Relaxed structures from a DFT study of a regular Si-O bond near the interface of monoclinic HfO2(001) on amorphous SiO2

They can include metastable forms and reference structures, such as a clean host or a free molecule. Learned potentials proposed many of the starting structures, and made any amorphous part.

A reaction's end (H2Hf50O179Si39), relaxed in r2SCAN:
270
Lattice="11.4649 0 0 0.1224 11.5557 0 0 0 26.6217" pbc="T T T"
O 0.52 4.08 0.048
O 10.48 1.831 0.097
O 2.87 8.648 0.079
O 7.926 8.837 0.107
O 3.439 11.32 0.089
O 1.172 6.731 0.202
O 6.135 4.167 0.3
O 2.765 2.296 0.508
O 9.629 5.297 0.526
O 0.576 9.306 0.507
O 7.442 0.254 0.614
O 5.454 7.018 0.742
Hf 5.668 11.402 0.676
Hf 3.544 6.785 0.927
Hf 9.983 9.017 0.971
Hf 0.766 2.233 1.218
Hf 7.744 4.496 1.238
Hf 9.11 0.789 1.398
Hf 4.709 3.196 1.384
Hf 2.391 10.097 1.547
Hf 0.12 5.585 1.579
O 3.593 4.909 1.742
Hf 6.812 7.995 1.677
O 1.175 0.313 1.772
O 8.295 2.691 1.807
O 5.84 9.734 1.886
O 10.621 7.357 2.001
O 5.458 1.449 2.364
O 10.116 10.693 2.396
O 0.898 3.775 2.537
O 7.734 6.17 2.46
O 3.274 8.352 2.561
O 10.8 1.749 2.739
O 8.602 8.674 2.723
O 6.281 4.025 2.822
O 1.65 6.274 2.834
O 3.838 10.967 2.779
O 3.528 2.86 3.223
O 10.309 5.118 3.226
O 8.126 0.562 3.28
O 1.23 9.738 3.272
O 5.875 7.587 3.494
Hf 0.197 0.005 3.655
Hf 7.13 2.298 3.684
Hf 2.608 4.627 3.695
Hf 9.484 6.976 3.711
Hf 4.822 9.356 3.747
Hf 3.958 1.06 4.022
Hf 10.848 3.359 4.149
Hf 1.76 7.938 4.132
Hf 8.653 10.308 4.099
Hf 6.307 5.694 4.171
O 1.92 0.792 4.404
O 8.843 3.033 4.512
O 4.308 5.402 4.471
O 6.638 10.043 4.456
O 11.214 7.559 4.574
O 5.853 1.322 5.039
O 1.296 3.647 5.09
O 8.209 5.938 5.114
O 10.532 10.559 5.051
O 3.635 8.259 5.16
O 11.135 1.479 5.346
O 6.59 3.79 5.385
O 2.055 6.09 5.428
O 8.937 8.399 5.374
O 4.356 10.733 5.351
O 3.579 2.054 5.889
O 1.351 8.986 5.928
O 8.261 11.317 5.927
O 10.485 4.399 5.951
O 5.945 6.597 6.054
Hf 1.579 1.743 6.282
Hf 8.47 4.052 6.348
Hf 10.838 8.634 6.348
Hf 6.261 10.977 6.298
Hf 3.919 6.365 6.383
Hf 9.877 0.434 6.725
Hf 5.299 2.757 6.708
Hf 3.096 9.663 6.749
Hf 0.759 5.069 6.781
Hf 7.689 7.354 6.786
O 4.339 4.535 7.125
O 6.699 9.136 7.087
O 2.129 11.457 7.052
O 8.958 2.253 7.164
O 11.328 6.878 7.254
O 6.193 1.059 7.681
O 1.63 3.359 7.693
O 10.862 10.29 7.657
O 8.568 5.655 7.763
O 3.991 7.966 7.771
O 4.767 10.541 7.939
O 0.08 1.291 7.959
O 6.997 3.627 7.994
O 9.343 8.198 8.032
O 2.437 5.917 8.073
O 8.795 0.097 8.53
O 4.241 2.439 8.506
O 1.996 9.307 8.531
O 11.12 4.707 8.6
O 6.667 7.054 8.678
Hf 7.856 1.881 8.947
Hf 5.675 8.836 8.931
Hf 1.091 11.137 8.897
Hf 3.306 4.207 8.98
Hf 10.227 6.522 9.069
Hf 4.684 0.629 9.305
Hf 0.104 2.893 9.351
Hf 7.116 5.202 9.41
Hf 9.39 9.85 9.356
Hf 2.488 7.566 9.461
O 2.692 0.286 9.688
O 7.393 9.566 9.709
O 5.088 4.949 9.808
O 9.59 2.424 9.894
O 0.544 7.034 9.972
O 11.283 10.133 10.217
O 6.528 0.867 10.335
O 1.938 3.233 10.274
O 8.959 5.399 10.394
O 4.442 7.762 10.385
O 5.125 10.245 10.52
O 0.46 1.023 10.573
O 7.276 3.322 10.566
O 2.855 5.602 10.704
O 9.716 7.942 10.713
O 4.238 1.781 11.007
O 2.12 8.799 11.147
O 8.993 10.961 11.126
O 11.157 3.912 11.216
Hf 4.773 5.988 11.546
O 6.738 6.152 11.471
Hf 2.328 1.264 11.57
Hf 9.112 3.603 11.6
Hf 7.072 10.468 11.606
Hf 0.128 8.265 11.72
Hf 10.762 11.55 11.848
Hf 1.384 4.656 11.927
Hf 3.887 9.465 11.929
Hf 5.987 2.164 11.963
Hf 8.445 7.037 12.343
O 7.569 8.758 12.334
O 3.046 11.147 12.305
O 4.974 3.999 12.537
O 1.468 6.827 12.618
O 11.024 9.844 12.728
O 9.651 1.676 12.803
O 2.468 3.059 12.795
O 7.277 0.584 12.903
O 4.001 7.604 12.988
O 7.577 3.023 13.087
O 9.284 4.948 13.078
O 10.501 7.049 13.131
O 5.491 10.34 13.117
O 0.737 0.692 13.16
O 4.873 1.391 13.5
Si 3.725 3.753 13.563
O 3.201 5.33 13.562
Si 8.259 1.659 13.665
O 0.4 4.727 13.653
Si 2.695 6.885 13.655
Si 10.527 5.573 13.93
Si 5.214 11.514 14.232
O 8.132 6.968 14.335
O 1.623 9.847 14.283
Si 0.884 11.327 14.479
O 3.911 3.276 15.043
O 2.3 7.444 15.11
O 3.978 10.928 15.085
O 10.839 11.089 15.07
O 8.228 1.62 15.288
O 6.18 0.142 15.42
H 0.65 3.728 15.421
O 10.357 5.416 15.526
O 8.96 9.191 15.505
Si 1.597 8.837 15.57
O 1.609 0.452 15.71
Si 8.268 7.718 15.739
O 11.506 8.68 15.943
Si 10.348 9.834 15.993
Si 6.908 1.313 16.241
H 0.995 2.51 16.282
O 0.812 3.454 16.333
Si 2.973 11.117 16.311
O 6.031 2.682 16.43
O 6.796 7.863 16.37
Si 4.628 3.501 16.466
O 4.742 5.109 16.645
O 2.418 9.63 16.728
O 9.098 6.997 16.965
Si 10.277 5.89 17.073
O 0.212 6.566 17.526
O 10.217 10.373 17.491
O 3.512 0.313 17.563
O 3.599 2.949 17.565
O 4.607 7.652 17.604
O 7.221 0.739 17.723
Si 6.109 8.278 17.756
Si 4.237 6.084 17.853
O 6.326 9.863 17.888
O 2.668 5.956 18.118
O 9.986 4.769 18.245
Si 3.134 1.659 18.398
O 1.549 1.622 18.681
Si 1.247 6.358 18.745
Si 7.042 11.042 18.734
O 5.071 5.553 19.134
O 6.69 7.629 19.14
Si 10.074 10.579 19.074
O 8.479 10.65 19.399
O 10.75 0.364 19.475
O 1.391 7.719 19.597
O 4.001 1.703 19.741
Si 10.731 4.394 19.669
O 0.669 5.203 19.715
Si 0.412 1.458 19.834
O 11.064 2.84 19.918
O 10.784 9.357 19.873
O 5.956 11.339 19.893
Si 6.174 6.356 19.993
O 7.42 5.402 20.318
O 1.837 10.136 20.449
Si 0.764 8.909 20.467
Si 4.847 0.749 20.723
O 9.832 4.822 20.956
O 1.206 1.015 21.203
O 5.437 6.753 21.395
O 5.883 1.663 21.548
Si 8.359 4.987 21.564
Si 2.205 11.241 21.593
O 3.817 11.525 21.596
O 5.228 4.144 21.969
O 0.568 8.472 22.024
O 7.769 3.578 22.177
Si 6.27 2.973 22.387
Si 5.028 5.66 22.517
O 8.309 6.183 22.687
O 1.7 10.608 23.023
O 3.54 5.795 23.073
Si 0.738 9.321 23.39
O 5.996 5.824 23.806
O 6.068 2.474 23.924
O 10.759 9.791 23.93
Si 7.387 6.593 23.975
O 7.102 8.155 24.25
O 10.123 0.685 24.319
O 11.23 2.976 24.41
O 1.699 4.679 24.358
Si 3.214 5.173 24.542
O 8.267 10.402 24.491
O 3.526 1.429 24.587
O 1.321 8.394 24.583
O 10.695 5.493 24.753
Si 9.799 10.749 24.789
Si 4.803 2.43 24.905
O 4.133 3.889 24.936
Si 0.322 4.352 25.058
Si 11.082 1.601 25.198
O 8.126 6.012 25.305
Si 7.26 9.404 25.289
O 1.116 1.058 25.663
O 3.449 6.235 25.68
O 5.929 10.192 25.712
Si 9.669 6.207 25.771
Si 2.749 1.09 25.973
O 10.125 7.717 26.001
Si 1.37 8.215 26.183
O 5.205 1.829 26.378
O 9.966 10.755 26.409

A reaction's end (H2Hf50O179Si39), relaxed in r2SCAN:
270
Lattice="11.4649 0 0 0.1224 11.5557 0 0 0 26.6217" pbc="T T T"
O 0.52 4.08 0.047
O 10.481 1.831 0.096
O 2.87 8.648 0.08
O 7.927 8.836 0.107
O 3.44 11.32 0.089
O 1.172 6.731 0.202
O 6.135 4.166 0.3
O 2.765 2.296 0.508
O 9.629 5.296 0.526
O 0.577 9.306 0.507
O 7.442 0.254 0.614
O 5.455 7.017 0.742
Hf 5.668 11.402 0.676
Hf 3.544 6.785 0.927
Hf 9.983 9.017 0.97
Hf 0.766 2.233 1.217
Hf 7.743 4.496 1.238
Hf 9.111 0.789 1.398
Hf 4.709 3.196 1.383
Hf 2.391 10.097 1.547
Hf 0.12 5.585 1.579
O 3.593 4.908 1.742
Hf 6.812 7.995 1.677
O 1.176 0.313 1.772
O 8.295 2.691 1.806
O 5.84 9.733 1.886
O 10.621 7.357 2.001
O 5.458 1.449 2.364
O 10.116 10.693 2.395
O 0.898 3.775 2.537
O 7.734 6.169 2.46
O 3.274 8.352 2.561
O 10.8 1.749 2.738
O 8.602 8.674 2.723
O 6.281 4.025 2.821
O 1.649 6.274 2.834
O 3.838 10.967 2.779
O 3.528 2.86 3.223
O 10.309 5.118 3.226
O 8.126 0.562 3.28
O 1.231 9.737 3.272
O 5.876 7.587 3.494
Hf 0.197 0.005 3.655
Hf 7.131 2.298 3.684
Hf 2.608 4.627 3.695
Hf 9.484 6.975 3.711
Hf 4.822 9.356 3.747
Hf 3.958 1.059 4.022
Hf 10.848 3.359 4.149
Hf 1.76 7.937 4.132
Hf 8.653 10.308 4.098
Hf 6.307 5.694 4.171
O 1.92 0.792 4.404
O 8.843 3.032 4.511
O 4.308 5.402 4.471
O 6.638 10.043 4.456
O 11.214 7.559 4.574
O 5.853 1.321 5.039
O 1.296 3.646 5.09
O 8.209 5.938 5.114
O 10.532 10.559 5.051
O 3.635 8.258 5.16
O 11.135 1.478 5.346
O 6.59 3.79 5.384
O 2.055 6.089 5.428
O 8.937 8.398 5.374
O 4.356 10.733 5.351
O 3.579 2.054 5.888
O 1.351 8.986 5.928
O 8.261 11.317 5.927
O 10.485 4.398 5.95
O 5.945 6.596 6.053
Hf 1.579 1.743 6.282
Hf 8.47 4.051 6.347
Hf 10.838 8.633 6.348
Hf 6.262 10.977 6.298
Hf 3.919 6.364 6.383
Hf 9.878 0.433 6.724
Hf 5.299 2.757 6.708
Hf 3.097 9.662 6.749
Hf 0.76 5.069 6.781
Hf 7.689 7.354 6.786
O 4.339 4.535 7.125
O 6.699 9.135 7.087
O 2.13 11.457 7.052
O 8.958 2.252 7.164
O 11.328 6.877 7.254
O 6.193 1.059 7.681
O 1.63 3.359 7.693
O 10.862 10.29 7.657
O 8.568 5.655 7.763
O 3.991 7.965 7.771
O 4.767 10.54 7.939
O 0.08 1.29 7.959
O 6.997 3.627 7.993
O 9.344 8.198 8.032
O 2.437 5.917 8.072
O 8.795 0.096 8.53
O 4.241 2.438 8.506
O 1.996 9.306 8.531
O 11.12 4.707 8.6
O 6.667 7.053 8.678
Hf 7.856 1.881 8.947
Hf 5.675 8.835 8.931
Hf 1.091 11.137 8.896
Hf 3.306 4.207 8.98
Hf 10.227 6.522 9.069
Hf 4.684 0.628 9.305
Hf 0.104 2.892 9.351
Hf 7.116 5.202 9.409
Hf 9.39 9.85 9.356
Hf 2.488 7.566 9.461
O 2.693 0.285 9.688
O 7.393 9.566 9.709
O 5.088 4.948 9.808
O 9.59 2.423 9.893
O 0.544 7.034 9.973
O 11.283 10.133 10.217
O 6.528 0.866 10.334
O 1.938 3.232 10.274
O 8.958 5.399 10.393
O 4.442 7.761 10.385
O 5.125 10.245 10.52
O 0.46 1.022 10.572
O 7.276 3.321 10.566
O 2.855 5.602 10.704
O 9.716 7.941 10.714
O 4.239 1.78 11.007
O 2.12 8.799 11.147
O 8.993 10.96 11.127
O 11.157 3.912 11.216
Hf 4.772 5.988 11.546
O 6.738 6.152 11.471
Hf 2.328 1.264 11.57
Hf 9.111 3.602 11.599
Hf 7.072 10.467 11.606
Hf 0.128 8.265 11.72
Hf 10.762 11.55 11.848
Hf 1.384 4.656 11.927
Hf 3.886 9.465 11.929
Hf 5.988 2.163 11.962
Hf 8.445 7.037 12.342
O 7.569 8.757 12.334
O 3.046 11.147 12.305
O 4.975 3.998 12.536
O 1.469 6.827 12.618
O 11.024 9.844 12.728
O 9.651 1.675 12.803
O 2.468 3.059 12.795
O 7.277 0.584 12.903
O 4.001 7.605 12.988
O 7.577 3.023 13.087
O 9.285 4.948 13.078
O 10.501 7.049 13.132
O 5.49 10.34 13.117
O 0.737 0.692 13.16
O 4.873 1.392 13.5
Si 3.726 3.752 13.562
O 3.204 5.33 13.56
Si 8.26 1.658 13.664
O 0.401 4.726 13.653
Si 2.695 6.884 13.654
Si 10.528 5.572 13.93
Si 5.214 11.515 14.233
O 8.13 6.968 14.335
O 1.623 9.848 14.283
Si 0.883 11.327 14.48
O 3.91 3.277 15.043
O 2.302 7.444 15.11
O 3.977 10.929 15.086
O 10.839 11.088 15.071
O 8.229 1.619 15.287
O 6.18 0.142 15.42
H 0.645 3.732 15.435
O 10.355 5.413 15.525
O 8.958 9.191 15.503
Si 1.597 8.836 15.568
O 1.608 0.452 15.711
Si 8.267 7.718 15.739
O 11.505 8.676 15.938
Si 10.348 9.83 15.991
Si 6.909 1.314 16.24
H 0.986 2.519 16.304
O 0.81 3.465 16.349
Si 2.971 11.116 16.312
O 6.033 2.684 16.428
O 6.796 7.862 16.371
Si 4.629 3.502 16.466
O 4.742 5.11 16.645
O 2.416 9.63 16.728
O 9.098 6.997 16.964
Si 10.276 5.889 17.072
O 0.213 6.564 17.523
O 10.22 10.364 17.492
O 3.509 0.312 17.566
O 3.602 2.948 17.565
O 4.607 7.653 17.605
O 7.221 0.741 17.722
Si 6.109 8.279 17.756
Si 4.237 6.085 17.853
O 6.326 9.864 17.887
O 2.668 5.957 18.119
O 9.984 4.77 18.246
Si 3.134 1.66 18.398
O 1.548 1.628 18.68
Si 1.246 6.357 18.744
Si 7.042 11.043 18.733
O 5.072 5.555 19.135
O 6.69 7.631 19.14
Si 10.074 10.578 19.074
O 8.479 10.652 19.397
O 10.751 0.365 19.468
O 1.386 7.719 19.595
O 3.998 1.703 19.743
Si 10.73 4.394 19.669
O 0.669 5.202 19.714
Si 0.411 1.459 19.831
O 11.061 2.839 19.918
O 10.782 9.36 19.879
O 5.955 11.341 19.892
Si 6.175 6.358 19.993
O 7.42 5.405 20.318
O 1.838 10.134 20.448
Si 0.763 8.908 20.468
Si 4.846 0.749 20.723
O 9.832 4.822 20.957
O 1.206 1.014 21.2
O 5.438 6.754 21.395
O 5.882 1.664 21.548
Si 8.359 4.987 21.565
Si 2.205 11.24 21.591
O 3.816 11.525 21.595
O 5.228 4.145 21.968
O 0.57 8.469 22.025
O 7.768 3.578 22.176
Si 6.269 2.974 22.386
Si 5.028 5.661 22.517
O 8.31 6.182 22.689
O 1.699 10.608 23.022
O 3.54 5.795 23.072
Si 0.738 9.32 23.39
O 5.996 5.823 23.806
O 6.067 2.476 23.924
O 10.759 9.79 23.929
Si 7.387 6.592 23.977
O 7.102 8.155 24.25
O 10.124 0.685 24.319
O 11.234 2.974 24.409
O 1.697 4.686 24.358
Si 3.213 5.174 24.542
O 8.267 10.402 24.491
O 3.526 1.428 24.587
O 1.321 8.395 24.584
O 10.692 5.489 24.752
Si 9.799 10.748 24.788
Si 4.802 2.43 24.905
O 4.129 3.888 24.936
Si 0.321 4.352 25.058
Si 11.083 1.599 25.197
O 8.124 6.012 25.307
Si 7.26 9.403 25.289
O 1.117 1.055 25.663
O 3.451 6.236 25.68
O 5.929 10.192 25.713
Si 9.668 6.206 25.772
Si 2.749 1.089 25.973
O 10.125 7.715 26.001
Si 1.37 8.214 26.183
O 5.204 1.829 26.378
O 9.966 10.754 26.409

A reaction's end (H2Hf50O179Si39), relaxed in r2SCAN:
270
Lattice="11.4649 0 0 0.1224 11.5557 0 0 0 26.6217" pbc="T T T"
O 10.484 1.829 0.099
O 0.514 4.082 0.053
O 2.871 8.65 0.083
O 7.923 8.835 0.1
O 3.444 11.324 0.093
O 1.171 6.732 0.199
O 6.142 4.17 0.302
O 2.769 2.302 0.513
O 9.621 5.305 0.513
O 0.578 9.309 0.513
O 7.447 0.25 0.617
Hf 5.672 11.406 0.684
O 5.448 7.015 0.755
Hf 3.537 6.785 0.938
Hf 9.982 9.021 0.971
Hf 0.769 2.236 1.224
Hf 7.749 4.497 1.243
Hf 9.113 0.794 1.403
Hf 4.718 3.2 1.394
Hf 0.12 5.589 1.581
Hf 2.397 10.101 1.553
O 3.592 4.904 1.74
Hf 6.811 7.997 1.678
O 1.182 0.318 1.775
O 8.299 2.692 1.806
O 5.836 9.734 1.883
O 10.62 7.359 1.995
O 5.463 1.449 2.368
O 10.121 10.696 2.394
O 0.904 3.778 2.543
O 7.736 6.174 2.458
O 3.279 8.356 2.564
O 10.805 1.753 2.741
O 8.604 8.68 2.717
O 6.285 4.027 2.823
O 1.657 6.281 2.823
O 3.842 10.972 2.787
O 3.542 2.867 3.241
O 10.312 5.122 3.221
O 8.135 0.571 3.283
O 1.236 9.744 3.275
O 5.89 7.598 3.503
Hf 0.202 0.011 3.66
Hf 7.134 2.303 3.69
Hf 2.611 4.634 3.699
Hf 9.486 6.982 3.71
Hf 4.828 9.362 3.755
Hf 3.962 1.061 4.035
Hf 1.765 7.942 4.134
Hf 8.656 10.313 4.1
Hf 10.855 3.364 4.155
Hf 6.311 5.699 4.172
O 1.925 0.797 4.41
O 6.64 10.064 4.447
O 8.848 3.046 4.505
O 4.311 5.423 4.456
O 11.217 7.568 4.569
O 5.857 1.331 5.043
O 1.308 3.648 5.099
O 8.213 5.949 5.107
O 10.539 10.566 5.051
O 3.639 8.264 5.16
O 11.14 1.487 5.346
O 6.591 3.793 5.386
O 2.057 6.095 5.417
O 8.942 8.413 5.366
O 4.361 10.737 5.36
O 3.588 2.031 5.921
O 10.493 4.407 5.946
O 1.358 8.99 5.93
O 8.266 11.322 5.925
O 5.949 6.589 6.058
Hf 1.584 1.744 6.293
Hf 8.475 4.06 6.346
Hf 10.842 8.642 6.348
Hf 6.264 10.992 6.304
Hf 3.921 6.373 6.378
Hf 9.88 0.442 6.724
Hf 5.309 2.761 6.722
Hf 0.771 5.07 6.783
Hf 7.689 7.379 6.778
Hf 3.1 9.667 6.758
O 8.962 2.259 7.15
O 4.309 4.52 7.09
O 6.687 9.151 7.07
O 2.128 11.458 7.061
O 11.338 6.882 7.247
O 6.196 1.062 7.683
O 1.643 3.356 7.708
O 8.575 5.673 7.748
O 10.866 10.297 7.66
O 3.998 7.972 7.763
O 0.083 1.293 7.963
O 7.009 3.639 7.988
O 9.352 8.211 8.022
O 4.763 10.558 7.963
O 2.439 5.931 8.06
O 8.798 0.11 8.521
O 2.002 9.314 8.541
O 4.289 2.467 8.572
O 11.134 4.706 8.588
O 6.698 7.104 8.66
Hf 7.852 1.889 8.945
Hf 5.671 8.861 8.944
Hf 1.096 11.14 8.907
Hf 3.328 4.232 8.974
Hf 10.245 6.528 9.062
Hf 4.685 0.632 9.35
Hf 9.39 9.861 9.35
Hf 0.115 2.89 9.352
Hf 7.141 5.253 9.381
Hf 2.509 7.568 9.465
O 2.68 0.308 9.709
O 5.107 5.038 9.688
O 7.388 9.61 9.695
O 9.587 2.438 9.883
O 0.553 7.019 9.984
O 11.282 10.138 10.226
O 6.525 0.944 10.336
O 1.97 3.234 10.302
O 8.993 5.398 10.371
O 4.422 7.844 10.373
O 0.447 1.031 10.59
O 7.278 3.375 10.569
O 5.129 10.285 10.56
O 2.88 5.625 10.687
O 9.72 7.957 10.697
O 4.221 1.704 11.127
O 8.987 10.999 11.105
O 11.153 3.926 11.176
O 2.111 8.799 11.159
O 6.788 6.233 11.389
Hf 4.829 5.908 11.548
Hf 2.3 1.239 11.623
Hf 9.121 3.614 11.594
Hf 7.064 10.527 11.598
Hf 0.131 8.265 11.722
Hf 1.399 4.659 11.848
Hf 5.929 2.419 11.925
Hf 3.886 9.4 11.933
Hf 10.748 11.542 11.855
O 5.03 4.119 12.301
Hf 8.446 7.088 12.316
O 7.608 8.821 12.325
O 3.045 11.102 12.32
O 1.465 6.823 12.613
O 11.002 9.837 12.742
O 9.625 1.661 12.804
O 2.216 3.018 12.938
O 7.244 0.528 12.972
O 3.984 7.443 12.994
O 7.563 3.006 13.108
O 9.262 4.958 13.075
O 10.495 7.06 13.124
O 0.726 0.672 13.175
O 5.491 10.248 13.151
O 0.371 4.736 13.558
O 4.909 1.292 13.661
Si 8.227 1.626 13.659
Si 2.645 6.819 13.703
O 2.952 5.233 13.881
Si 10.522 5.577 13.903
H 4.435 1.968 14.229
O 8.134 7.001 14.32
O 1.607 9.852 14.315
Si 5.292 11.333 14.325
Si 2.472 3.742 14.389
Si 0.89 11.336 14.505
O 3.871 3.101 14.985
O 2.267 7.465 15.133
O 10.855 11.117 15.121
O 4.034 10.81 15.18
O 8.207 1.601 15.298
O 10.399 5.422 15.511
O 8.928 9.234 15.527
O 6.381 11.541 15.493
O 1.425 3.646 15.607
Si 1.547 8.833 15.587
O 1.685 0.457 15.692
Si 8.264 7.743 15.722
O 11.453 8.674 15.943
Si 10.327 9.855 16.011
Si 6.931 1.228 16.263
Si 2.969 11.06 16.347
O 5.954 2.548 16.41
H 1.732 3.14 16.368
Si 4.581 3.4 16.429
O 6.791 7.867 16.356
O 4.659 5.007 16.593
O 2.343 9.613 16.776
O 9.1 7.009 16.943
Si 10.288 5.916 17.044
O 3.5 2.881 17.518
O 0.218 6.588 17.532
O 10.209 10.384 17.517
O 3.504 0.246 17.613
O 4.601 7.585 17.558
Si 6.092 8.243 17.742
O 7.235 0.705 17.764
Si 4.223 6.021 17.808
O 6.292 9.829 17.923
O 2.656 5.911 18.112
O 10.023 4.76 18.201
Si 3.111 1.598 18.421
O 1.524 1.59 18.694
Si 1.251 6.368 18.749
Si 7.031 10.999 18.765
O 5.085 5.479 19.065
O 6.67 7.578 19.115
Si 10.061 10.558 19.101
O 8.464 10.594 19.428
O 10.712 0.355 19.525
O 1.425 7.722 19.602
O 4.013 1.706 19.733
Si 10.725 4.401 19.655
O 0.664 5.209 19.711
Si 0.385 1.446 19.855
O 11.059 2.844 19.895
O 10.797 9.337 19.876
O 5.944 11.32 19.916
Si 6.151 6.301 19.958
O 7.399 5.361 20.302
Si 0.782 8.907 20.474
O 1.838 10.15 20.454
Si 4.849 0.751 20.735
O 9.816 4.827 20.928
O 1.193 1.024 21.22
O 5.386 6.71 21.337
O 5.894 1.664 21.544
Si 8.348 4.986 21.555
Si 2.198 11.25 21.608
O 3.807 11.548 21.604
O 5.221 4.128 21.975
O 0.589 8.467 22.028
O 7.771 3.582 22.187
Si 6.274 2.969 22.397
Si 5.012 5.65 22.504
O 8.301 6.202 22.65
O 1.697 10.611 23.031
O 3.531 5.789 23.073
Si 0.738 9.319 23.398
O 5.997 5.846 23.771
O 6.075 2.463 23.929
O 10.752 9.787 23.916
Si 7.39 6.612 23.951
O 7.101 8.171 24.233
O 10.136 0.683 24.315
O 11.228 2.977 24.414
O 1.706 4.667 24.369
O 8.268 10.411 24.488
O 3.53 1.435 24.593
Si 3.217 5.173 24.55
O 1.321 8.399 24.59
O 10.704 5.499 24.748
Si 9.801 10.749 24.786
Si 4.809 2.432 24.914
O 4.15 3.895 24.929
Si 0.322 4.353 25.064
Si 11.086 1.6 25.201
O 8.135 6.022 25.268
Si 7.259 9.413 25.286
O 1.122 1.061 25.663
O 3.453 6.238 25.684
O 5.929 10.202 25.709
Si 9.671 6.215 25.761
Si 2.753 1.094 25.981
O 10.127 7.724 25.993
Si 1.371 8.218 26.191
O 5.21 1.834 26.385
O 9.972 10.752 26.403
